Relaxed structures from a DFT study of gaseous HfH(NMe2)2; name: bis(dimethylamido)hydridohafnium

They can include metastable forms and fragments. An ion may have rearranged or come apart. Learned potentials proposed many of the starting structures.

The neutral form of HfH(NMe2)2 (4 C, 13 H, 1 Hf and 2 N atoms, doublet), relaxed in ωB97X-D3(BJ):
20
pbc="F F F"
Hf -0.678 -0.344 0.694
H -1.925 -0.98 1.977
C -0.416 2.196 2.081
N 0.089 1.512 0.905
C 1.031 2.289 0.134
H 0.391 2.457 2.792
H -0.959 3.125 1.822
H -1.131 1.548 2.629
H 1.378 1.716 -0.742
H 0.58 3.229 -0.24
H 1.925 2.561 0.728
C -0.818 -2.83 -0.801
N -0.152 -1.541 -0.844
C 0.743 -1.38 -1.967
H -1.489 -2.89 0.08
H -1.446 -3.005 -1.696
H -0.101 -3.669 -0.716
H 0.21 -1.471 -2.934
H 1.217 -0.385 -1.942
H 1.552 -2.136 -1.96

The cation of HfH(NMe2)2 (4 C, 13 H, 1 Hf and 2 N atoms, charge +1, singlet), relaxed in ωB97X-D3(BJ):
20
pbc="F F F"
Hf -0.22 -0.56 1.01
H -1.825 -0.908 1.858
C -0.491 2.074 1.979
N 0.245 1.34 0.944
C 1.073 2.179 0.087
H 0.2 2.602 2.656
H -1.19 2.802 1.536
H -1.102 1.381 2.594
H 1.607 1.565 -0.652
H 0.454 2.914 -0.453
H 1.819 2.727 0.687
C -0.894 -2.671 -0.746
N 0.002 -1.511 -0.687
C 0.781 -1.291 -1.899
H -1.461 -2.779 0.202
H -1.639 -2.563 -1.551
H -0.324 -3.601 -0.904
H 0.118 -1.111 -2.761
H 1.439 -0.418 -1.781
H 1.409 -2.17 -2.12

The anion of HfH(NMe2)2 (4 C, 13 H, 1 Hf and 2 N atoms, charge -1, singlet), relaxed in ωB97X-D3(BJ):
20
pbc="F F F"
Hf -0.51 -0.668 1.206
H -1.753 -0.755 2.676
C 0.283 2.031 -0.292
N 0.035 1.301 0.92
C 0.22 2.089 2.115
H -0.372 2.925 -0.389
H 1.333 2.395 -0.359
H 0.093 1.391 -1.169
H 0.051 1.467 3.015
H 1.248 2.502 2.199
H -0.488 2.946 2.171
C -1.112 -2.443 -1.466
N -0.298 -1.631 -0.608
C 1.04 -1.43 -1.122
H -2.12 -2.557 -1.034
H -1.234 -1.996 -2.478
H -0.689 -3.463 -1.613
H 1.04 -0.873 -2.087
H 1.646 -0.848 -0.399
H 1.589 -2.381 -1.285
